Relaxed point defects in Zn2SnO4 (P4122)

Each is one defect in a periodic cell, named by the atoms that it adds and removes. Nearby atoms may have rearranged, and its site needn't be the most stable one. Unless it was free, the lattice is the bulk crystal's, which may come from another functional.

One Zn vacancy (O64Sn16Zn31, net moment 2 μB), relaxed in r2SCAN:
111
Lattice="6.1334 6.1334 -8.615 6.1334 -6.1334 -8.615 -6.1334 -6.1334 -8.615" pbc="T T T"
Zn 4.84 -6.127 -23.777
O 6.061 -4.593 -23.603
O 4.585 -6.19 -21.601
Sn 3.08 -7.55 -21.546
Zn 4.559 -4.557 -20.486
O 2.927 -7.673 -19.486
O 3.005 -1.663 -19.473
Sn 7.546 -3.086 -19.394
O 2.909 -4.559 -19.299
O 6.183 -4.584 -19.334
Zn 4.572 -1.529 -18.304
O 1.669 -9.281 -17.336
O 1.568 -6.064 -17.28
O 1.576 -3.215 -17.285
O 7.721 -3.205 -17.321
O 4.567 -6.078 -17.178
Zn 0.004 -4.77 -17.232
Zn 6.129 -4.762 -17.235
Sn 3.072 -4.699 -17.233
O 4.56 -3.202 -17.151
O 1.657 -0.018 -17.121
Zn 1.566 -7.707 -16.18
Zn 7.708 -1.535 -16.164
Zn 1.593 -1.623 -16.072
O 3.211 -4.544 -15.16
Sn -1.401 -9.219 -15.114
Zn -1.396 -6.16 -15.077
Zn 4.768 -6.138 -15.086
O -0.069 -4.589 -15.121
O 6.07 -4.557 -15.141
Sn -1.442 -3.09 -15.056
Sn 4.714 -3.052 -15.092
Zn 4.763 0.022 -15.077
O -0.045 -7.699 -15.03
O 3.215 -7.714 -14.999
O -0.059 -1.596 -15.01
O 3.242 -1.565 -14.973
O 9.369 -1.566 -15.012
O 6.087 -1.548 -15.038
Zn 1.556 -4.584 -14.001
Zn 7.679 -4.557 -13.987
Zn 1.582 1.539 -14.015
Zn 7.729 1.59 -14.001
O -1.58 -9.047 -13.024
O -1.559 -6.185 -12.972
O 4.543 -6.198 -12.992
O -1.574 -2.924 -13.002
O 4.574 -2.898 -13.029
O 4.592 -0.052 -12.964
Sn 3.05 -7.581 -12.946
Sn -3.08 -7.541 -12.888
Zn -0.02 -7.535 -12.926
O 1.551 -6.208 -12.881
O 7.719 -2.899 -12.853
Zn 0.001 -1.372 -12.916
Sn 3.087 -1.426 -12.91
Zn 6.161 -1.377 -12.925
O 1.583 -0.07 -12.862
O 7.714 -0.039 -12.888
O 1.575 -9.073 -12.846
O 1.596 -2.929 -12.842
Zn 4.517 -4.546 -11.93
Zn -1.567 -4.574 -11.821
Zn 4.605 1.568 -11.838
O 2.879 -7.721 -10.88
O 6.122 -4.482 -10.881
O 2.938 -1.579 -10.851
O 0.062 -7.702 -10.823
Zn 1.37 -6.135 -10.77
Sn 1.441 -3.068 -10.769
Sn 7.579 -3.107 -10.757
O 0.062 -1.573 -10.824
O 6.233 -1.54 -10.828
Zn 1.378 -0.011 -10.767
Zn 7.551 0.024 -10.781
O 0.076 -4.572 -10.722
O 2.924 -4.564 -10.717
O -3.142 -4.47 -10.666
O 2.935 1.581 -10.682
O 6.221 1.602 -10.707
Sn 7.573 3.154 -10.727
O 6.111 4.59 -10.733
Zn -1.576 -1.582 -9.694
Zn 4.611 -1.567 -9.698
Zn 4.414 4.408 -9.693
O 4.596 -6.162 -8.654
O 1.608 -6.052 -8.68
Sn 3.16 -4.7 -8.66
O 1.581 -3.23 -8.703
O 1.556 0.044 -8.668
O -1.534 -6.04 -8.559
Sn -3.1 -4.695 -8.63
Zn 0.03 -4.722 -8.606
O 4.571 0.055 -8.564
Sn 3.054 1.406 -8.609
O -1.533 -3.212 -8.516
O 4.477 -3.135 -8.529
O 4.552 2.873 -8.507
Zn 1.583 -1.581 -7.516
O 3.245 -4.596 -6.576
O -2.893 -4.554 -6.534
O -0.033 -4.559 -6.499
Sn -1.41 -3.059 -6.456
O 3.2 1.569 -6.541
O -0.05 -1.554 -6.401
O 3.226 -1.586 -6.363
O -1.56 -2.904 -4.375
O 1.547 -0.079 -4.399
O 1.544 -2.895 -4.195
Zn 0.013 -1.3 -4.225
Zn 0.207 0.201 -1.079
